Relaxed surfaces of AlGeLiO4 (P4122)

Miller indices refer to the conventional cell with roughly a = 5.7 Å, c = 8.0 Å. A slab's termination, or an adsorbate's site, needn't be the most stable one. Unless it was free, the lattice is the bulk crystal's, which may come from another functional.

A (001) slab (16 Al, 16 Ge, 16 Li and 64 O atoms), relaxed in r2SCAN:
112
Lattice="8.0481 0 0 0 8.0481 0 0 0 30.1529" pbc="T T F"
Li 5.318 0.761 7.55
O 6.854 4.831 7.848
O 2.957 0.813 7.87
O 5.185 3.053 7.932
O 1.163 7.211 7.919
O 7.167 1.168 8.084
O 0.882 2.883 8.144
O 3.195 5.209 8.104
O 4.932 6.964 8.129
Al 1.088 0.964 8.154
Ge 6.998 3.073 8.179
Al 5.054 4.917 8.151
Ge 2.933 7.061 8.178
Li 8.035 6.013 8.788
Li 3.914 2.079 8.986
O 0.922 1.124 9.998
O 7.172 2.91 10.021
Ge 1.051 3.016 10.041
Al 3.041 5.013 10.046
O 4.941 5.137 9.994
O 3.153 6.935 10.02
Ge 5.091 7.014 10.038
O 5.143 0.9 10.119
Al 7.088 0.976 10.054
O 1.109 4.929 10.139
O 6.954 7.138 10.131
O 2.916 3.132 10.151
Li 6.042 4.025 11.098
Li 2.015 8.045 11.096
O 5.148 7.159 11.941
O 6.935 0.899 11.954
Ge 5.065 1.03 12.049
O 1.121 3.137 11.951
O 2.911 4.928 11.961
Al 3.049 3.044 12.067
Ge 1.041 5.057 12.054
Al 7.079 7.059 12.055
O 3.146 1.106 12.166
O 4.94 2.9 12.162
O 7.167 5.129 12.171
O 0.916 6.927 12.167
Li 0.016 2.005 13.058
Li 4.041 6.03 13.058
O 4.936 1.099 13.958
O 3.137 2.902 13.974
O 0.91 5.126 13.963
O 7.157 6.927 13.971
Ge 3.014 1.029 14.073
Al 5.028 3.034 14.073
Ge 7.037 5.056 14.074
Al 0.999 7.062 14.074
O 1.14 0.906 14.171
O 6.964 3.128 14.178
O 5.162 4.927 14.171
O 2.939 7.153 14.177
Li 6.058 -0.001 15.076
Li 2.034 4.025 15.077
O 2.94 0.896 15.975
O 5.164 3.118 15.982
O 6.963 4.919 15.976
O 1.138 7.145 15.982
Al 1.004 0.99 16.08
Ge 7.038 2.995 16.08
Al 5.023 5.01 16.079
Ge 3.012 7.016 16.079
O 7.161 1.122 16.179
O 0.912 2.925 16.195
O 3.133 5.145 16.182
O 4.934 6.946 16.19
Li 4.04 2.019 17.095
Li 0.017 6.042 17.095
O 0.916 1.124 17.991
O 7.17 2.918 17.987
O 4.94 5.145 17.986
O 3.143 6.943 17.982
Al 7.074 0.98 18.086
Ge 1.041 2.994 18.104
Al 3.055 5.013 18.098
Ge 5.065 7.015 18.099
O 5.145 0.887 18.202
O 2.911 3.125 18.199
O 1.124 4.913 18.212
O 6.935 7.144 18.192
Li 6.039 4.027 19.057
Li 2.018 8.047 19.055
O 6.94 0.892 20.002
O 1.119 3.124 20.034
O 2.93 4.934 20.022
O 5.133 7.143 20.014
Ge 5.075 1.008 20.112
O 3.148 1.114 20.132
Al 3.064 3.049 20.099
Ge 1.067 5.058 20.115
O 7.177 5.137 20.133
Al 7.065 7.059 20.107
O 4.946 2.9 20.155
O 0.917 6.935 20.159
Li 7.938 1.945 21.167
Li 4.01 6.059 21.365
Ge 2.974 0.951 21.974
O 4.906 1.141 22.009
Al 5.112 3.06 21.999
Ge 6.957 5.011 21.975
O 0.908 5.108 22.024
O 7.219 6.863 22.049
Al 1.03 7.155 22.002
O 3.143 2.856 22.069
O 1.161 0.971 22.221
O 5.187 4.862 22.234
O 6.981 3.211 22.283
O 2.83 7.241 22.305
Li 1.294 3.263 22.603

A (001) slab (8 Al, 8 Ge, 8 Li and 32 O atoms), relaxed in r2SCAN with the first 23 atoms held:
56
Lattice="5.6908 0 0 0 5.6908 0 0 0 29.2558" pbc="T T F"
O 4.257 2.99 11.95
O 4.258 5.537 11.958
Al 0 4.296 12.059
Ge 2.845 4.301 12.059
O 1.434 2.99 12.168
O 1.433 5.537 12.16
Li 4.275 1.416 13.065
O 0.154 4.258 13.969
O 2.7 4.257 13.962
Al 1.395 0 14.071
Ge 1.39 2.845 14.071
O 0.154 1.433 14.172
O 2.7 1.434 14.179
Li 4.275 4.275 15.076
O 1.433 0.154 15.981
O 1.434 2.7 15.974
Al 0 1.395 16.082
Ge 2.845 1.39 16.082
O 4.258 0.154 16.184
O 4.257 2.7 16.191
Li 1.416 4.275 17.088
O 2.99 1.434 17.985
O 5.537 1.433 17.992
Li 3.346 4.285 7.548
O 1.471 2.628 7.85
O 1.474 0.154 7.9
O 4.282 0.192 8.059
Al 0.102 1.392 8.143
Ge 2.784 1.398 8.142
O 4.284 2.684 8.099
Li 1.306 4.23 8.978
O 3.02 1.424 9.981
O 5.551 1.425 9.972
Ge 4.316 2.85 10.077
O 3.007 4.256 10.082
O 5.539 4.262 10.137
Al 4.31 5.689 10.084
Li 1.432 1.416 11.14
Ge 4.302 2.852 18.14
Al 4.297 5.688 18.142
O 3.005 4.257 18.192
O 5.534 4.26 18.181
Li 1.413 1.415 19.103
O 4.263 2.984 20.013
O 4.263 5.54 20.021
O 1.434 3 20.132
Al 0.001 4.296 20.144
Ge 2.855 4.303 20.148
O 1.432 5.534 20.144
Li 4.229 1.425 21.365
Al 1.401 0.06 22.018
Ge 1.389 2.752 22
O 0.236 4.242 22.045
O 2.664 4.256 22.013
O 0.194 1.418 22.215
O 2.589 1.437 22.295

A (110) slab (12 Al, 12 Ge, 12 Li and 48 O atoms), relaxed in r2SCAN:
84
Lattice="8.0465 0 0 0 8.0481 0 0 0 26.1321" pbc="T T F"
Li 0.309 6.757 7.573
O 0.186 1.054 7.904
O 1.853 2.833 7.883
O 4.192 5.229 7.871
O 5.977 6.882 7.926
O 3.901 0.83 8.099
Al 0.046 2.92 8.142
O 6.209 3.158 8.144
O 7.935 4.923 8.12
O 2.132 7.177 8.108
Ge 1.988 1.068 8.194
Al 5.991 5.048 8.161
Ge 4.156 6.996 8.18
Li 3.027 4.027 8.78
Li 6.959 0.096 8.98
O 2.15 0.893 10.018
Ge 6.031 2.99 10.01
O 7.959 3.121 10.003
O 6.165 4.911 10.021
Ge 0.032 5.038 10.022
O 3.94 7.146 10.002
Al 4.042 0.998 10.078
O 4.139 2.929 10.136
O 1.927 5.114 10.14
O 0.118 6.922 10.104
Al 2.039 7.043 10.071
O 5.939 1.126 10.153
Li 1.025 2 11.098
Li 5.05 6.04 11.101
O 5.936 2.923 11.948
O 0.128 5.13 11.942
Al 6.051 0.993 12.047
O 4.145 1.133 11.969
O 1.916 6.917 11.955
Al 0.009 7.064 12.023
Ge 4.04 3.004 12.077
Ge 2.031 5.049 12.078
O 7.957 0.899 12.175
O 2.139 3.13 12.155
O 3.929 4.921 12.161
O 6.153 7.148 12.177
Li 7.053 4.025 13.074
Li 3.03 8.047 13.058
O 6.162 0.894 13.978
O 3.934 3.125 13.957
O 2.13 4.924 13.955
O 7.952 7.151 13.971
Ge 0.017 1.02 14.055
Al 2.027 3.031 14.086
Al 4.033 5.008 14.109
Ge 6.054 7.024 14.054
O 1.913 1.101 14.184
O 0.122 2.891 14.163
O 5.939 5.155 14.177
O 4.152 6.942 14.19
Li 5.049 2.024 15.034
Li 1.027 6.032 15.032
O 0.115 1.095 15.996
O 1.915 2.898 15.979
O 4.141 5.15 16.028
O 5.95 6.958 15.992
O 3.936 0.903 16.129
Ge 2.008 1.034 16.122
Al 0.019 3.026 16.054
O 6.173 3.131 16.114
O 7.963 4.926 16.13
Al 6.063 5.029 16.061
Ge 4.055 7.034 16.11
O 2.142 7.161 16.111
Li 2.935 3.928 17.152
Li 7.051 8.045 17.352
Ge 6.011 2.956 17.938
O 2.186 0.866 17.988
Al 4.069 1.104 17.99
O 7.924 3.194 18.033
O 6.155 4.895 18.024
Ge 0.133 5.076 17.952
Al 1.967 7.024 17.971
O 3.911 7.149 18.012
O 5.876 1.191 18.249
O 4.209 2.97 18.228
O 1.954 5.19 18.206
O 0.169 6.844 18.262
Li 4.333 5.315 18.559

A (210) slab (16 Al, 16 Ge, 16 Li and 64 O atoms), relaxed in r2SCAN:
112
Lattice="8.0465 0 0 0 12.7251 0 0 0 24.3891" pbc="T T F"
O 0.3 12.434 6.995
O 6.554 7.64 7.118
O 3.665 12.177 7.107
Ge 2.028 12.543 7.449
Li 7.245 11.028 7.724
O 1.757 1.553 7.756
O 1.781 7.69 7.838
Al 7.985 1.299 7.867
O 6.138 1.417 7.899
Ge 7.996 7.83 7.901
Li 1.684 3.564 7.961
O 4.092 3.383 8.299
O 3.819 9.652 8.319
O 7.862 3.103 8.458
Al 5.937 3.192 8.511
Li 5.045 8.238 8.519
O 0.199 9.545 8.498
Al 2.114 9.557 8.619
Al 4.056 11.36 8.765
O 5.864 4.97 8.876
O 2.06 11.414 8.908
Li 3.115 1.949 9.05
O 2.141 5.106 9.1
O 5.935 11.544 9.051
Ge 4.104 4.962 9.158
Ge 5.968 0.62 9.609
O 3.903 6.81 9.604
Ge 2.004 6.946 9.618
O 0.08 7.132 9.618
O 4.101 0.506 9.695
O 7.892 0.78 9.662
O 6.101 2.46 10.239
Li 6.975 5.7 10.212
O 1.896 8.754 10.238
Ge 8.002 2.587 10.309
Li 0.96 12.08 10.349
O 1.865 2.616 10.429
Al 0.017 8.961 10.372
O 6.157 8.959 10.383
Al 5.989 10.788 10.84
O 4.108 10.944 10.8
O 3.891 4.566 10.936
O 0.066 4.316 10.994
Al 1.98 4.454 10.975
O 7.919 10.699 11.041
O 2.102 6.284 11.371
O 5.89 12.643 11.387
Ge 3.961 12.64 11.507
Li 5.009 3.174 11.645
Al 3.996 6.347 11.56
Li 3.019 9.57 11.57
O 2.068 0.082 11.703
O 5.896 6.44 11.664
Ge 6.01 8.262 12.126
O 3.879 1.758 12.209
O 0.084 2.043 12.154
O 4.107 8.137 12.235
O 7.902 8.422 12.18
Ge 1.987 1.918 12.263
O 1.872 3.74 12.725
Li 0.986 7.007 12.744
O 6.092 10.098 12.686
Li 7.042 0.611 12.819
Al 8.02 3.833 12.829
Ge 7.984 10.265 12.882
O 6.125 3.896 13.018
O 1.866 10.262 13.002
O 3.896 12.206 13.348
Al 6.003 5.726 13.414
O 4.09 5.864 13.395
O 7.914 5.615 13.453
Al 1.966 12.117 13.549
O 0.085 11.961 13.589
O 2.134 1.221 14.006
Al 4.04 1.219 14.017
O 5.888 7.564 13.96
Li 4.983 10.825 14.04
Ge 3.978 7.593 14.08
O 2.077 7.72 14.15
O 5.919 1.426 14.151
Li 2.951 4.48 14.177
O 3.868 9.4 14.727
O 0.078 9.674 14.694
O 4.103 3.048 14.771
Ge 6.027 3.234 14.772
O 7.926 3.37 14.786
Ge 1.944 9.56 14.78
Ge 0.081 5.218 15.231
O 6.165 5.074 15.289
Li 7.138 8.232 15.339
O 1.912 11.361 15.338
O 1.84 5.21 15.513
O 6.083 11.491 15.481
Al 0.033 11.545 15.624
Al 6.137 0.623 15.77
O 4.222 0.635 15.891
Li 1.022 1.942 15.87
Al 1.914 6.988 15.879
O 3.839 7.077 15.931
O 7.842 0.528 16.07
O 0.069 6.797 16.09
Li 5.707 6.617 16.428
Ge 3.973 2.35 16.488
O 2.115 8.763 16.49
Al 3.962 8.881 16.522
O 5.804 2.49 16.551
O 5.78 8.627 16.633
Li 3.221 11.878 16.666
Ge 6.051 10.363 16.94
O 2.531 2.54 17.271
O 7.689 10.728 17.282
O 4.323 10.471 17.394

A (103) slab (20 Al, 20 Ge, 20 Li and 80 O atoms), relaxed in r2SCAN with the first 52 atoms held:
140
Lattice="5.6908 0 0 0 18.8737 0 0 0 26.1934" pbc="T T F"
O 2.99 9.043 10.868
O 5.537 9.041 10.861
O 0.154 18.496 10.853
O 2.7 18.499 10.859
Ge 4.301 7.72 11.372
Al 1.395 17.156 11.372
O 1.434 1.537 11.942
O 2.99 6.396 11.876
O 5.537 6.399 11.882
O 0.154 15.817 11.891
O 2.7 15.813 11.885
O 4.258 10.969 11.952
O 4.257 1.629 12.139
O 1.433 11.055 12.136
Li 1.416 3.436 12.279
Li 4.275 12.861 12.285
Al 0 0.402 12.597
Ge 2.845 0.398 12.599
Al 4.296 5.146 12.585
Al 0 9.89 12.573
Ge 2.845 9.894 12.571
Ge 1.39 14.583 12.585
Li 1.416 6.855 12.891
Li 4.275 16.304 12.885
O 4.257 8.662 13.031
O 1.433 18.11 13.034
O 1.434 8.755 13.228
O 4.258 18.196 13.218
O 2.99 3.895 13.294
O 5.537 3.893 13.288
O 0.154 13.348 13.279
O 2.7 13.352 13.285
Ge 4.301 2.572 13.798
Al 1.395 12.009 13.798
O 2.99 1.248 14.302
O 5.537 1.251 14.309
O 0.154 10.669 14.317
O 2.7 10.666 14.311
O 4.258 5.821 14.378
O 1.434 15.263 14.368
O 1.433 5.907 14.562
O 4.257 15.355 14.565
Li 4.275 7.713 14.711
Li 1.416 17.162 14.705
Al 0 4.742 14.999
Ge 2.845 4.746 14.997
Ge 1.39 9.435 15.011
Al 0 14.128 15.023
Ge 2.845 14.123 15.025
Al 4.296 18.872 15.011
Li 1.416 1.708 15.317
Li 4.275 11.157 15.312
O 0.498 6.961 6.742
O 5.391 16.371 6.819
O 4.253 2.398 7.117
O 1.451 11.785 7.096
O 1.422 2.42 7.302
O 4.268 11.907 7.313
Li 4.249 4.199 7.372
Li 1.441 13.661 7.376
Ge 2.92 1.395 7.828
Al 5.594 1.368 7.836
Ge 2.76 10.792 7.85
Ge 1.231 5.972 7.853
Li 4.854 7.882 7.915
Al 0.086 10.817 7.853
Al 4.521 15.433 7.852
Li 0.944 17.207 7.852
O 4.215 0.184 8.123
O 1.429 9.598 8.175
O 1.393 0.194 8.348
O 2.652 4.889 8.277
O 4.271 9.65 8.275
O 3.069 14.278 8.327
O 0.081 4.704 8.461
O 5.618 14.109 8.498
Al 1.361 3.389 8.946
Ge 4.311 12.874 8.948
O 0.141 2.114 9.534
O 2.675 2.147 9.518
O 1.395 6.709 9.538
O 3.002 11.577 9.515
O 5.531 11.555 9.532
O 4.297 16.127 9.553
O 4.263 6.784 9.67
O 1.436 16.213 9.68
Li 1.442 8.656 9.823
Li 4.253 18.057 9.766
Ge 2.848 15.08 10.136
Ge 1.382 0.836 10.181
Al 5.672 5.533 10.224
Ge 2.851 5.585 10.176
Al 4.298 10.301 10.185
Al 0.025 15.023 10.197
Li 4.258 2.569 10.519
Li 1.417 12.027 10.524
O 1.46 4.41 10.558
O 4.228 13.823 10.586
O 4.238 4.48 10.764
O 1.45 13.911 10.785
O 4.269 3.522 15.447
O 1.419 12.96 15.447
O 1.437 3.604 15.583
O 0.149 8.148 15.609
O 4.257 13.031 15.587
O 5.551 17.575 15.606
O 2.674 8.229 15.705
O 3.022 17.628 15.679
Al 1.433 6.871 16.236
Ge 4.247 16.346 16.228
O 2.712 5.565 16.715
O 2.973 14.994 16.725
O 4.342 0.635 16.814
O 0.198 5.485 16.793
O 1.349 10.097 16.806
O 5.488 14.934 16.777
O 1.392 0.82 17.005
O 4.299 10.211 16.979
Al 0.123 18.365 17.249
Li 4.458 2.551 17.348
Al 5.602 8.862 17.279
Li 1.194 12.053 17.265
Al 4.217 13.684 17.344
Ge 1.459 4.204 17.362
Ge 2.809 8.921 17.618
Li 1.383 15.587 17.685
Ge 2.897 18.457 17.679
Li 4.289 6.038 17.751
O 1.358 7.829 17.89
O 4.339 17.24 17.882
O 2.853 3.318 18.044
O 4.253 7.903 17.956
O 2.807 12.709 17.978
O 1.453 17.394 17.964
O 0.41 3.061 18.264
Ge 3.851 11.357 18.344
O 5.248 12.463 18.284
Al 1.829 1.906 18.397
O 2.813 0.667 19.112
O 2.939 10.066 19.1
